Relaxed structures from a DFT study of ZrCp(NMe2)3 adsorbed on TiN(111), with a full layer of O in the places of the next N, and H on one O in three

They can include metastable forms and reference structures, such as a clean host or a free molecule. Learned potentials proposed many of the starting structures, and made any amorphous part.

A slab (C11H30N66O42Ti84Zr), relaxed in r2SCAN+rVV10 with the first 84 atoms held:
234
Lattice="13.6884 0 0 -6.8442 11.8545 0 0 0 34" pbc="T T F"
O 4.563 0 5
O 1.629 0.565 5
O 12.385 1.129 5
O 9.452 1.694 5
O 6.518 2.258 5
O 3.585 2.822 5
O 0.652 3.387 5
O -2.281 3.951 5
O 8.474 4.516 5
O 5.541 5.08 5
O 2.607 5.645 5
O -0.326 6.21 5
O -3.259 6.774 5
O 7.496 7.338 5
O 4.563 7.903 5
O 1.63 8.467 5
O -1.304 9.032 5
O -4.237 9.597 5
O 6.518 10.161 5
O 3.585 10.726 5
O 0.652 11.29 5
Ti 9.126 0 5.95
Ti 6.192 0.565 5.95
Ti 3.259 1.129 5.95
Ti 0.326 1.694 5.95
Ti 11.081 2.258 5.95
Ti 8.148 2.822 5.95
Ti 5.215 3.387 5.95
Ti 2.281 3.951 5.95
Ti -0.652 4.516 5.95
Ti 10.103 5.08 5.95
Ti 7.17 5.645 5.95
Ti 4.237 6.21 5.95
Ti 1.304 6.774 5.95
Ti -1.63 7.338 5.95
Ti -4.563 7.903 5.95
Ti 6.192 8.467 5.95
Ti 3.259 9.032 5.95
Ti 0.326 9.597 5.95
Ti -2.607 10.161 5.95
Ti -5.541 10.726 5.95
Ti 5.215 11.29 5.95
N 0 0 7.17
N 10.755 0.565 7.17
N 7.822 1.129 7.17
N 4.889 1.694 7.17
N 1.956 2.258 7.17
N -0.978 2.822 7.17
N 9.777 3.387 7.17
N 6.844 3.951 7.17
N 3.911 4.516 7.17
N 0.978 5.08 7.17
N -1.956 5.645 7.17
N 8.8 6.21 7.17
N 5.867 6.774 7.17
N 2.933 7.338 7.17
N 0 7.903 7.17
N -2.933 8.467 7.17
N 7.822 9.032 7.17
N 4.889 9.597 7.17
N 1.956 10.161 7.17
N -0.978 10.726 7.17
N -3.911 11.29 7.17
Ti 4.563 0 8.389
Ti 1.629 0.565 8.389
Ti 12.385 1.129 8.389
Ti 9.452 1.694 8.389
Ti 6.518 2.258 8.389
Ti 3.585 2.822 8.389
Ti 0.652 3.387 8.389
Ti -2.281 3.951 8.389
Ti 8.474 4.516 8.389
Ti 5.541 5.08 8.389
Ti 2.607 5.645 8.389
Ti -0.326 6.21 8.389
Ti -3.259 6.774 8.389
Ti 7.496 7.338 8.389
Ti 4.563 7.903 8.389
Ti 1.63 8.467 8.389
Ti -1.304 9.032 8.389
Ti -4.237 9.597 8.389
Ti 6.518 10.161 8.389
Ti 3.585 10.726 8.389
Ti 0.652 11.29 8.389
N 9.126 0.001 9.608
N 6.198 0.564 9.61
N 3.261 1.124 9.613
N 0.327 1.696 9.613
N 11.087 2.26 9.613
N 8.149 2.821 9.61
N 5.215 3.388 9.615
N 2.29 3.952 9.614
N -0.65 4.513 9.612
N 10.101 5.083 9.615
N 7.178 5.646 9.616
N 4.239 6.206 9.614
N 1.302 6.775 9.612
N -1.625 7.338 9.614
N -4.561 7.901 9.613
N 6.194 8.465 9.613
N 3.267 9.03 9.61
N 0.327 9.592 9.612
N -2.61 10.162 9.614
N -5.538 10.725 9.613
N 5.219 11.284 9.61
Ti 0.005 0 10.839
Ti 10.767 0.56 10.823
Ti 7.828 1.128 10.849
Ti 4.889 1.687 10.831
Ti 1.964 2.256 10.836
Ti 9.783 3.39 10.832
Ti 6.852 3.957 10.836
Ti 0.984 5.077 10.832
Ti -1.952 5.643 10.837
Ti 8.808 6.216 10.85
Ti 5.871 6.77 10.841
Ti 2.934 7.338 10.839
Ti -2.93 8.463 10.838
Ti 7.825 9.028 10.839
Ti 4.898 9.591 10.846
Ti 1.963 10.151 10.823
Ti -0.981 10.72 10.828
Ti -3.915 11.286 10.846
Ti -0.976 2.822 10.857
Ti 3.92 4.514 10.857
Ti 0.004 7.904 10.856
N 0.652 11.291 12.049
N 1.649 0.552 12.067
N 12.392 1.141 12.063
N 9.45 1.694 12.051
N 6.531 2.25 12.059
N 3.592 2.832 12.07
N 0.645 3.382 12.066
N -2.269 3.941 12.07
N 8.478 4.51 12.079
N 5.533 5.075 12.072
N 2.621 5.633 12.069
N -0.32 6.22 12.068
N -3.272 6.763 12.072
N 7.504 7.328 12.077
N 4.57 7.916 12.069
N 1.619 8.462 12.065
N -1.291 9.021 12.069
N -4.229 9.607 12.07
N 6.509 10.154 12.065
N 3.587 10.723 12.055
N -2.275 11.853 12.072
Ti 3.286 1.205 13.248
Ti 0.395 1.639 13.238
Ti 11.011 2.219 13.239
Ti 5.282 3.33 13.244
Ti -0.634 4.596 13.247
Ti 10.164 5.012 13.249
Ti 4.259 6.291 13.249
Ti 1.369 6.719 13.243
Ti -1.713 7.309 13.248
Ti 3.186 9.02 13.231
Ti 0.354 9.676 13.246
Ti -2.534 10.112 13.244
Ti -5.617 10.697 13.247
Ti 5.221 11.361 13.225
Ti 2.304 11.84 13.244
Ti 6.184 0.562 13.289
Ti 8.152 2.828 13.3
Ti 2.205 3.922 13.253
Ti 7.096 5.61 13.254
Ti -4.546 7.983 13.252
Ti 6.252 8.42 13.262
O 10.746 0.543 14.3
O 7.839 1.108 14.261
O 4.903 1.681 14.28
O 1.966 2.251 14.273
O 9.784 3.369 14.293
O 6.858 3.941 14.282
O 0.985 5.078 14.275
O -1.951 5.637 14.275
O 5.872 6.772 14.286
O 2.936 7.341 14.271
O -2.925 8.469 14.276
O 7.826 9.032 14.284
O 1.968 10.174 14.301
O -0.967 10.726 14.275
O 6.842 11.851 14.275
O -0.961 2.824 14.375
O 3.917 4.512 14.382
O 8.807 6.206 14.385
O 0.002 7.896 14.383
O 4.872 9.62 14.364
O -3.906 11.286 14.382
H -0.906 2.862 15.336
H 3.916 4.5 15.343
H 8.814 6.21 15.346
H -0.03 7.844 15.342
H 4.746 9.797 15.318
H -3.906 11.282 15.343
H 8.33 0.437 15.814
H 12.836 0.607 16.102
H 10.806 2.388 16.222
H 3.308 8.279 16.177
H 5.786 8.345 16.544
H 6.87 2.008 16.589
H -0.627 11.688 16.625
H 0.518 10.36 16.701
N 8.244 0.419 16.848
H 8.549 2.513 16.774
C 12.341 0.959 17
C 7.799 1.808 17.13
C 11.276 1.891 17.062
C 3.299 8.847 17.113
H 2.325 9.369 17.132
H 6.497 9.868 17.081
C 0.282 11.338 17.119
N 4.4 9.807 17.197
C 5.699 9.152 17.282
Zr 3.446 11.535 17.727
H 3.301 8.147 17.959
H 7.631 1.944 18.199
H 0.122 11.255 18.195
C 12.591 0.502 18.318
H 5.854 8.713 18.277
C 10.884 2.014 18.421
H 6.491 11.631 18.606
H 10.093 2.649 18.794
C 11.696 1.158 19.196
N 2.689 10.912 19.535
H 8.476 0.865 19.766
H 3.8 9.142 19.761
H 11.635 1.017 20.264
C 3.171 9.813 20.344
C 1.943 11.848 20.348
H 2.338 9.227 20.759
H 1.031 11.386 20.75
H 9.376 0.358 21.205
H 3.766 10.177 21.196

A slab (C11H30N66O42Ti84Zr), relaxed in r2SCAN+rVV10 with the first 84 atoms held:
234
Lattice="13.6884 0 0 -6.8442 11.8545 0 0 0 34" pbc="T T F"
O 4.563 0 5
O 1.629 0.565 5
O 12.385 1.129 5
O 9.452 1.694 5
O 6.518 2.258 5
O 3.585 2.822 5
O 0.652 3.387 5
O -2.281 3.951 5
O 8.474 4.516 5
O 5.541 5.08 5
O 2.607 5.645 5
O -0.326 6.21 5
O -3.259 6.774 5
O 7.496 7.338 5
O 4.563 7.903 5
O 1.63 8.467 5
O -1.304 9.032 5
O -4.237 9.597 5
O 6.518 10.161 5
O 3.585 10.726 5
O 0.652 11.29 5
Ti 9.126 0 5.95
Ti 6.192 0.565 5.95
Ti 3.259 1.129 5.95
Ti 0.326 1.694 5.95
Ti 11.081 2.258 5.95
Ti 8.148 2.822 5.95
Ti 5.215 3.387 5.95
Ti 2.281 3.951 5.95
Ti -0.652 4.516 5.95
Ti 10.103 5.08 5.95
Ti 7.17 5.645 5.95
Ti 4.237 6.21 5.95
Ti 1.304 6.774 5.95
Ti -1.63 7.338 5.95
Ti -4.563 7.903 5.95
Ti 6.192 8.467 5.95
Ti 3.259 9.032 5.95
Ti 0.326 9.597 5.95
Ti -2.607 10.161 5.95
Ti -5.541 10.726 5.95
Ti 5.215 11.29 5.95
N 0 0 7.17
N 10.755 0.565 7.17
N 7.822 1.129 7.17
N 4.889 1.694 7.17
N 1.956 2.258 7.17
N -0.978 2.822 7.17
N 9.777 3.387 7.17
N 6.844 3.951 7.17
N 3.911 4.516 7.17
N 0.978 5.08 7.17
N -1.956 5.645 7.17
N 8.8 6.21 7.17
N 5.867 6.774 7.17
N 2.933 7.338 7.17
N 0 7.903 7.17
N -2.933 8.467 7.17
N 7.822 9.032 7.17
N 4.889 9.597 7.17
N 1.956 10.161 7.17
N -0.978 10.726 7.17
N -3.911 11.29 7.17
Ti 4.563 0 8.389
Ti 1.629 0.565 8.389
Ti 12.385 1.129 8.389
Ti 9.452 1.694 8.389
Ti 6.518 2.258 8.389
Ti 3.585 2.822 8.389
Ti 0.652 3.387 8.389
Ti -2.281 3.951 8.389
Ti 8.474 4.516 8.389
Ti 5.541 5.08 8.389
Ti 2.607 5.645 8.389
Ti -0.326 6.21 8.389
Ti -3.259 6.774 8.389
Ti 7.496 7.338 8.389
Ti 4.563 7.903 8.389
Ti 1.63 8.467 8.389
Ti -1.304 9.032 8.389
Ti -4.237 9.597 8.389
Ti 6.518 10.161 8.389
Ti 3.585 10.726 8.389
Ti 0.652 11.29 8.389
N 9.124 0.001 9.613
N 6.199 0.564 9.614
N 3.262 1.127 9.611
N 0.327 1.692 9.612
N 11.088 2.258 9.614
N 8.15 2.819 9.614
N 5.212 3.389 9.614
N 2.285 3.951 9.612
N -0.649 4.51 9.614
N 10.104 5.081 9.61
N 7.176 5.644 9.61
N 4.238 6.205 9.612
N 1.303 6.775 9.614
N -1.623 7.339 9.615
N -4.561 7.901 9.609
N 6.191 8.469 9.613
N 3.266 9.032 9.613
N 0.328 9.592 9.612
N -2.608 10.164 9.613
N -5.533 10.727 9.613
N 5.216 11.287 9.613
Ti 10.757 0.565 10.838
Ti 4.896 1.69 10.836
Ti 1.959 2.256 10.837
Ti -0.966 2.815 10.848
Ti 9.788 3.381 10.832
Ti 6.842 3.948 10.829
Ti 3.908 4.514 10.847
Ti 0.983 5.078 10.838
Ti -1.945 5.639 10.83
Ti 8.805 6.209 10.849
Ti 5.866 6.768 10.829
Ti 2.939 7.337 10.838
Ti -2.928 8.472 10.83
Ti 7.828 9.037 10.829
Ti 1.96 10.157 10.833
Ti -0.973 10.722 10.838
Ti -3.903 11.294 10.848
Ti -6.841 11.85 10.837
Ti 7.829 1.13 10.856
Ti 0.004 7.901 10.857
Ti 4.895 9.594 10.855
N 1.643 0.552 12.067
N 12.39 1.145 12.07
N 9.444 1.688 12.069
N 6.531 2.247 12.067
N 3.593 2.833 12.067
N 0.64 3.381 12.069
N -2.279 3.951 12.074
N 8.479 4.521 12.056
N 5.545 5.079 12.071
N 2.625 5.633 12.07
N -0.319 6.218 12.07
N -3.26 6.768 12.054
N 7.503 7.331 12.05
N 4.568 7.911 12.067
N 1.62 8.461 12.069
N -1.291 9.021 12.069
N -4.232 9.594 12.069
N 6.51 10.156 12.065
N 3.598 10.715 12.068
N 0.658 11.3 12.07
N -2.292 11.847 12.067
Ti 3.279 1.206 13.248
Ti 0.393 1.635 13.247
Ti 8.168 2.901 13.242
Ti 5.286 3.338 13.242
Ti 2.204 3.921 13.248
Ti -0.641 4.596 13.248
Ti 4.266 6.285 13.247
Ti 1.373 6.715 13.247
Ti -1.707 7.309 13.245
Ti 6.259 8.413 13.232
Ti 3.18 9 13.247
Ti -2.547 10.103 13.242
Ti -5.609 10.689 13.239
Ti 5.238 11.373 13.244
Ti 2.35 11.8 13.247
Ti 6.112 0.536 13.252
Ti 11.001 2.237 13.252
Ti 10.114 5.074 13.284
Ti 7.158 5.639 13.28
Ti -4.56 7.916 13.265
Ti 0.345 9.677 13.251
O 10.763 0.563 14.276
O 4.897 1.695 14.273
O 1.963 2.253 14.276
O 9.783 3.395 14.287
O 6.85 3.953 14.274
O 0.982 5.076 14.276
O -1.953 5.64 14.278
O 8.802 6.216 14.277
O 5.884 6.767 14.283
O 2.948 7.334 14.28
O -2.934 8.458 14.286
O 7.829 9.016 14.288
O 1.965 10.158 14.278
O -0.975 10.718 14.276
O -6.834 11.84 14.282
O 7.826 1.125 14.381
O -0.971 2.817 14.383
O 3.915 4.509 14.382
O 0.007 7.898 14.381
O 4.891 9.6 14.371
O -3.905 11.29 14.381
H 7.823 1.108 15.342
H -0.955 2.805 15.343
H 3.895 4.477 15.342
H 0.029 7.897 15.342
H 4.841 9.644 15.33
H -3.902 11.318 15.344
H 8.705 6.544 15.946
H -3.668 9.07 16.189
H 8.322 4.329 16.318
H 7.615 10.226 16.297
H 6.262 8.098 16.407
H 10.506 5.166 16.481
H 6.926 5.274 16.844
H 4.787 7.259 16.808
H -2.874 6.851 16.896
N 8.777 6.295 16.959
C 7.972 5.052 17.059
C 10.213 5.978 17.15
C -4.141 9.455 17.087
C -5.42 10.072 17.146
C 5.467 8.04 17.169
H 4.918 8.998 17.17
H 8.067 4.626 18.059
H 10.391 5.693 18.189
Zr 8.029 7.913 18.392
C -3.611 9.439 18.398
N 6.005 7.749 18.485
C -5.683 10.416 18.49
H -2.653 9.031 18.685
H 7.11 10.895 18.858
H 4.26 6.909 19.309
C -4.568 10.014 19.267
C 4.989 7.706 19.508
H 4.43 8.652 19.558
H 7.093 5.77 19.824
N 8.69 7.122 20.155
H -4.47 10.138 20.335
C 7.911 5.947 20.529
H 5.438 7.525 20.486
H 8.534 5.043 20.554
H -3.337 8.206 20.841
C -3.951 7.354 21.123
H -3.294 6.477 21.208
H 7.464 6.07 21.526
H 9.321 7.542 22.123

A slab (C11H30N66O42Ti84Zr), relaxed in r2SCAN+rVV10 with the first 84 atoms held:
234
Lattice="13.6884 0 0 -6.8442 11.8545 0 0 0 34" pbc="T T F"
O 4.563 0 5
O 1.629 0.565 5
O 12.385 1.129 5
O 9.452 1.694 5
O 6.518 2.258 5
O 3.585 2.822 5
O 0.652 3.387 5
O -2.281 3.951 5
O 8.474 4.516 5
O 5.541 5.08 5
O 2.607 5.645 5
O -0.326 6.21 5
O -3.259 6.774 5
O 7.496 7.338 5
O 4.563 7.903 5
O 1.63 8.467 5
O -1.304 9.032 5
O -4.237 9.597 5
O 6.518 10.161 5
O 3.585 10.726 5
O 0.652 11.29 5
Ti 9.126 0 5.95
Ti 6.192 0.565 5.95
Ti 3.259 1.129 5.95
Ti 0.326 1.694 5.95
Ti 11.081 2.258 5.95
Ti 8.148 2.822 5.95
Ti 5.215 3.387 5.95
Ti 2.281 3.951 5.95
Ti -0.652 4.516 5.95
Ti 10.103 5.08 5.95
Ti 7.17 5.645 5.95
Ti 4.237 6.21 5.95
Ti 1.304 6.774 5.95
Ti -1.63 7.338 5.95
Ti -4.563 7.903 5.95
Ti 6.192 8.467 5.95
Ti 3.259 9.032 5.95
Ti 0.326 9.597 5.95
Ti -2.607 10.161 5.95
Ti -5.541 10.726 5.95
Ti 5.215 11.29 5.95
N 0 0 7.17
N 10.755 0.565 7.17
N 7.822 1.129 7.17
N 4.889 1.694 7.17
N 1.956 2.258 7.17
N -0.978 2.822 7.17
N 9.777 3.387 7.17
N 6.844 3.951 7.17
N 3.911 4.516 7.17
N 0.978 5.08 7.17
N -1.956 5.645 7.17
N 8.8 6.21 7.17
N 5.867 6.774 7.17
N 2.933 7.338 7.17
N 0 7.903 7.17
N -2.933 8.467 7.17
N 7.822 9.032 7.17
N 4.889 9.597 7.17
N 1.956 10.161 7.17
N -0.978 10.726 7.17
N -3.911 11.29 7.17
Ti 4.563 0 8.389
Ti 1.629 0.565 8.389
Ti 12.385 1.129 8.389
Ti 9.452 1.694 8.389
Ti 6.518 2.258 8.389
Ti 3.585 2.822 8.389
Ti 0.652 3.387 8.389
Ti -2.281 3.951 8.389
Ti 8.474 4.516 8.389
Ti 5.541 5.08 8.389
Ti 2.607 5.645 8.389
Ti -0.326 6.21 8.389
Ti -3.259 6.774 8.389
Ti 7.496 7.338 8.389
Ti 4.563 7.903 8.389
Ti 1.63 8.467 8.389
Ti -1.304 9.032 8.389
Ti -4.237 9.597 8.389
Ti 6.518 10.161 8.389
Ti 3.585 10.726 8.389
Ti 0.652 11.29 8.389
N 9.128 0 9.61
N 6.198 0.562 9.608
N 3.259 1.124 9.612
N 0.325 1.696 9.615
N 11.088 2.259 9.617
N 8.152 2.82 9.608
N 5.214 3.388 9.611
N 2.288 3.952 9.614
N -0.648 4.511 9.614
N 10.104 5.084 9.613
N 7.178 5.647 9.613
N 4.238 6.206 9.613
N 1.303 6.774 9.614
N -1.622 7.337 9.614
N -4.56 7.902 9.611
N 6.193 8.466 9.611
N 3.267 9.031 9.615
N 0.329 9.592 9.614
N -2.611 10.162 9.612
N -5.538 10.726 9.612
N 5.216 11.285 9.614
Ti 0.003 -0.001 10.838
Ti 10.765 0.558 10.832
Ti 7.829 1.128 10.847
Ti 4.888 1.687 10.825
Ti 1.961 2.257 10.838
Ti 9.783 3.394 10.835
Ti 6.853 3.956 10.825
Ti 0.986 5.075 10.84
Ti -1.949 5.64 10.838
Ti 8.807 6.213 10.848
Ti 5.871 6.772 10.835
Ti 2.937 7.336 10.843
Ti -2.926 8.464 10.833
Ti 7.825 9.031 10.835
Ti 4.903 9.588 10.845
Ti 1.967 10.154 10.831
Ti -0.983 10.721 10.828
Ti -3.913 11.289 10.849
Ti -0.975 2.82 10.86
Ti 3.919 4.512 10.856
Ti 0.008 7.902 10.855
N 6.529 2.25 12.043
N 1.646 0.554 12.071
N 12.391 1.14 12.073
N 9.45 1.686 12.057
N 3.589 2.828 12.064
N 0.648 3.382 12.075
N -2.267 3.942 12.073
N 8.479 4.513 12.07
N 5.537 5.077 12.06
N 2.623 5.633 12.072
N -0.318 6.219 12.073
N -3.268 6.766 12.066
N 7.508 7.326 12.065
N 4.568 7.916 12.071
N 1.622 8.462 12.07
N -1.291 9.02 12.066
N -4.229 9.609 12.064
N 6.505 10.156 12.068
N 3.584 10.727 12.075
N 0.662 11.293 12.052
N -2.28 11.852 12.067
Ti 3.297 1.202 13.246
Ti 0.397 1.635 13.249
Ti 11.002 2.232 13.249
Ti 5.279 3.331 13.218
Ti 10.166 5.022 13.247
Ti 7.105 5.601 13.234
Ti -4.544 7.984 13.24
Ti 6.258 8.409 13.245
Ti 3.181 9.012 13.249
Ti 0.345 9.676 13.243
Ti -2.538 10.111 13.241
Ti -5.62 10.696 13.245
Ti 5.224 11.372 13.248
Ti 6.176 0.553 13.258
Ti 8.152 2.836 13.27
Ti 2.214 3.928 13.256
Ti -0.633 4.596 13.255
Ti 4.255 6.284 13.25
Ti 1.374 6.72 13.251
Ti -1.709 7.311 13.251
Ti 2.285 11.853 13.304
O 10.752 0.559 14.281
O 7.812 1.132 14.258
O 4.913 1.693 14.3
O 1.971 2.251 14.28
O 9.769 3.386 14.29
O 6.841 3.93 14.303
O 0.99 5.076 14.286
O -1.952 5.641 14.277
O 5.876 6.763 14.281
O 2.943 7.338 14.28
O -2.927 8.469 14.272
O 7.829 9.026 14.274
O 1.961 10.167 14.282
O -0.973 10.726 14.269
O -6.84 11.85 14.276
O -0.972 2.817 14.384
O 3.95 4.503 14.364
O 8.809 6.221 14.374
O 0.004 7.9 14.382
O 4.896 9.594 14.382
O -3.908 11.282 14.382
H -0.973 2.812 15.345
H 4.154 4.432 15.317
H 8.838 6.29 15.335
H -0.002 7.891 15.343
H 4.902 9.604 15.343
H -3.946 11.234 15.342
H 7.011 1.665 15.801
H 6.579 6.082 16.148
H 2.898 2.822 16.183
H 8.608 4.302 16.189
H 2.633 5.356 16.487
H -0.155 11.32 16.549
H 8.753 0.355 16.586
H 5.229 0.432 16.66
H 9.063 2.083 16.726
N 7.018 1.541 16.828
C 7.024 5.634 17.03
C 6.23 0.308 17.071
C 8.451 1.267 17.105
C 3.402 2.941 17.148
C 8.087 4.699 17.052
H 4.044 6.24 17.069
N 4.221 4.153 17.216
H 4.032 2.041 17.27
C 3.417 5.368 17.254
Zr 6.045 3.435 17.785
H 2.655 2.91 17.951
H 6.176 0.111 18.143
H 8.61 1.14 18.177
H 2.927 5.48 18.231
C 8.309 4.324 18.402
C 6.584 5.819 18.364
H 9.056 3.624 18.747
H 5.776 6.46 18.682
C 7.382 5.014 19.212
N 5.563 2.58 19.591
H 7.535 1.88 19.842
H 3.61 3.328 19.798
H 7.288 4.933 20.285
C 6.606 1.994 20.406
C 4.37 2.806 20.378
H 3.939 1.859 20.733
H 6.318 0.994 20.76
H 6.827 2.606 21.295
H 4.591 3.415 21.268

A slab (C11H30N66O42Ti84Zr), relaxed in r2SCAN+rVV10 with the first 84 atoms held:
234
Lattice="13.6884 0 0 -6.8442 11.8545 0 0 0 34" pbc="T T F"
O 4.563 0 5
O 1.629 0.565 5
O 12.385 1.129 5
O 9.452 1.694 5
O 6.518 2.258 5
O 3.585 2.822 5
O 0.652 3.387 5
O -2.281 3.951 5
O 8.474 4.516 5
O 5.541 5.08 5
O 2.607 5.645 5
O -0.326 6.21 5
O -3.259 6.774 5
O 7.496 7.338 5
O 4.563 7.903 5
O 1.63 8.467 5
O -1.304 9.032 5
O -4.237 9.597 5
O 6.518 10.161 5
O 3.585 10.726 5
O 0.652 11.29 5
Ti 9.126 0 5.95
Ti 6.192 0.565 5.95
Ti 3.259 1.129 5.95
Ti 0.326 1.694 5.95
Ti 11.081 2.258 5.95
Ti 8.148 2.822 5.95
Ti 5.215 3.387 5.95
Ti 2.281 3.951 5.95
Ti -0.652 4.516 5.95
Ti 10.103 5.08 5.95
Ti 7.17 5.645 5.95
Ti 4.237 6.21 5.95
Ti 1.304 6.774 5.95
Ti -1.63 7.338 5.95
Ti -4.563 7.903 5.95
Ti 6.192 8.467 5.95
Ti 3.259 9.032 5.95
Ti 0.326 9.597 5.95
Ti -2.607 10.161 5.95
Ti -5.541 10.726 5.95
Ti 5.215 11.29 5.95
N 0 0 7.17
N 10.755 0.565 7.17
N 7.822 1.129 7.17
N 4.889 1.694 7.17
N 1.956 2.258 7.17
N -0.978 2.822 7.17
N 9.777 3.387 7.17
N 6.844 3.951 7.17
N 3.911 4.516 7.17
N 0.978 5.08 7.17
N -1.956 5.645 7.17
N 8.8 6.21 7.17
N 5.867 6.774 7.17
N 2.933 7.338 7.17
N 0 7.903 7.17
N -2.933 8.467 7.17
N 7.822 9.032 7.17
N 4.889 9.597 7.17
N 1.956 10.161 7.17
N -0.978 10.726 7.17
N -3.911 11.29 7.17
Ti 4.563 0 8.389
Ti 1.629 0.565 8.389
Ti 12.385 1.129 8.389
Ti 9.452 1.694 8.389
Ti 6.518 2.258 8.389
Ti 3.585 2.822 8.389
Ti 0.652 3.387 8.389
Ti -2.281 3.951 8.389
Ti 8.474 4.516 8.389
Ti 5.541 5.08 8.389
Ti 2.607 5.645 8.389
Ti -0.326 6.21 8.389
Ti -3.259 6.774 8.389
Ti 7.496 7.338 8.389
Ti 4.563 7.903 8.389
Ti 1.63 8.467 8.389
Ti -1.304 9.032 8.389
Ti -4.237 9.597 8.389
Ti 6.518 10.161 8.389
Ti 3.585 10.726 8.389
Ti 0.652 11.29 8.389
N 9.127 0.002 9.608
N 6.197 0.566 9.609
N 3.259 1.125 9.613
N 0.326 1.696 9.614
N 11.088 2.259 9.615
N 8.15 2.822 9.61
N 5.213 3.387 9.616
N 2.288 3.953 9.615
N -0.649 4.512 9.613
N 10.103 5.083 9.615
N 7.178 5.644 9.615
N 4.238 6.205 9.614
N 1.302 6.775 9.613
N -1.623 7.337 9.613
N -4.559 7.901 9.611
N 6.194 8.464 9.612
N 3.267 9.03 9.612
N 0.328 9.593 9.611
N -2.61 10.162 9.613
N -5.537 10.725 9.611
N 5.218 11.283 9.611
Ti 10.768 0.556 10.828
Ti 7.827 1.129 10.847
Ti 4.886 1.685 10.836
Ti 1.962 2.26 10.838
Ti 9.783 3.39 10.831
Ti 6.851 3.955 10.835
Ti 0.983 5.079 10.84
Ti -1.951 5.643 10.841
Ti 8.807 6.218 10.846
Ti 5.871 6.766 10.838
Ti 2.936 7.336 10.838
Ti -2.927 8.463 10.835
Ti 7.825 9.028 10.835
Ti 4.899 9.589 10.848
Ti 1.967 10.153 10.824
Ti -0.981 10.723 10.824
Ti -3.912 11.287 10.848
Ti -6.838 11.852 10.834
Ti -0.974 2.823 10.856
Ti 3.919 4.513 10.859
Ti 0.006 7.906 10.856
N 0.658 11.296 12.043
N 4.568 -0.001 12.071
N 1.647 0.554 12.067
N 12.392 1.139 12.066
N 9.448 1.693 12.053
N 6.53 2.252 12.058
N 3.59 2.832 12.073
N 0.643 3.382 12.072
N -2.268 3.941 12.071
N 8.477 4.507 12.076
N 5.531 5.073 12.072
N 2.619 5.636 12.075
N -0.32 6.221 12.071
N -3.27 6.765 12.07
N 7.511 7.322 12.069
N 4.567 7.915 12.07
N 1.626 8.462 12.063
N -1.295 9.024 12.06
N -4.228 9.606 12.065
N 6.507 10.155 12.063
N 3.59 10.722 12.067
Ti 0.393 1.635 13.246
Ti 11.004 2.229 13.245
Ti 5.28 3.327 13.245
Ti 10.162 5.018 13.246
Ti 1.361 6.724 13.249
Ti -1.701 7.31 13.249
Ti -4.541 7.982 13.247
Ti 6.261 8.411 13.241
Ti 3.177 9.02 13.246
Ti 0.345 9.672 13.219
Ti -2.532 10.123 13.23
Ti -5.618 10.695 13.242
Ti 5.23 11.368 13.242
Ti 6.181 0.559 13.275
Ti 3.283 1.204 13.25
Ti 8.149 2.82 13.307
Ti 2.204 3.922 13.257
Ti -0.635 4.597 13.253
Ti 7.095 5.605 13.25
Ti 4.257 6.293 13.252
Ti 2.302 11.845 13.259
O 10.761 0.556 14.269
O 7.832 1.104 14.261
O 4.901 1.674 14.291
O 1.965 2.252 14.277
O 9.779 3.376 14.281
O 6.858 3.94 14.282
O 0.983 5.083 14.286
O -1.954 5.642 14.279
O 5.876 6.769 14.276
O 2.938 7.344 14.28
O -2.921 8.468 14.278
O 7.831 9.029 14.274
O 1.951 10.169 14.3
O -0.951 10.722 14.301
O -6.84 11.849 14.272
O -0.972 2.817 14.381
O 3.918 4.513 14.384
O 8.804 6.206 14.382
O -0.003 7.931 14.363
O 4.898 9.592 14.382
O -3.919 11.28 14.377
H -0.964 2.808 15.343
H 3.924 4.507 15.345
H 8.789 6.199 15.343
H -0.039 8.123 15.32
H 4.961 9.576 15.34
H -3.993 11.262 15.337
H 7.752 0.017 15.806
H -2.673 9.342 16.145
H 4.708 0.127 16.222
H 1.984 7.795 16.188
H -0.09 6.294 16.436
H 9.842 0.822 16.525
H 8.054 2.187 16.61
H 2.871 10.93 16.63
N 7.874 0.09 16.827
H 6.397 1.606 16.762
H -1.563 7.066 17.021
C -2.511 9.937 17.038
C 9.339 0.007 17.05
C 7.414 1.468 17.127
C -2.229 11.323 17.078
C -0.497 6.946 17.217
C 1.623 8.131 17.166
N 0.164 8.246 17.224
H 2.098 9.113 17.345
Zr -0.123 10.175 17.823
H 2.006 7.456 17.941
H 9.549 0.053 18.12
H 7.46 1.651 18.202
H -0.364 6.438 18.182
C -2.464 9.448 18.366
C -2.027 11.688 18.434
H -2.621 8.424 18.67
H 5.049 0.826 18.793
C -2.172 10.531 19.23
N 0.862 10.199 19.627
H 1.277 8.145 19.801
H 7.248 0.381 19.917
H -2.065 10.478 20.303
C 1.334 9.061 20.387
C 0.823 11.384 20.457
H 2.377 9.197 20.706
H 1.832 11.673 20.784
H 0.733 8.915 21.298
H 0.216 11.231 21.363

The free adsorbate (C11H23N3Zr), relaxed in r2SCAN+rVV10:
38
C11H23N3Zr
Zr -0.209 0.148 -0.039
C -1.487 1.676 -1.69
C -1.231 2.467 -0.543
C -1.965 1.928 0.535
C -2.66 0.791 0.06
C -2.371 0.643 -1.319
H -1.067 1.827 -2.674
H -0.585 3.331 -0.495
H -1.974 2.3 1.548
H -3.308 0.149 0.64
H -2.749 -0.137 -1.963
C 2.569 -0.196 -0.861
N 1.5 0.781 -1.002
C 1.923 1.874 -1.843
H 2.87 -0.616 -1.833
H 3.464 0.253 -0.404
H 2.259 -1.032 -0.226
H 2.207 1.526 -2.849
H 2.803 2.384 -1.424
H 1.131 2.614 -1.954
C -0.519 -2.987 0.372
N -0.387 -1.861 -0.521
C -0.551 -2.256 -1.901
H -1.511 -3.463 0.298
H 0.225 -3.768 0.147
H -0.37 -2.677 1.408
H 0.189 -3.017 -2.194
H -1.548 -2.683 -2.101
H -0.417 -1.401 -2.572
C 1.525 0.542 2.57
N 0.293 0.093 1.958
C -0.702 -0.234 2.955
H 1.959 -0.237 3.214
H 1.366 1.431 3.2
H 2.26 0.8 1.807
H -0.361 -1.049 3.61
H -0.94 0.626 3.601
H -1.633 -0.567 2.487
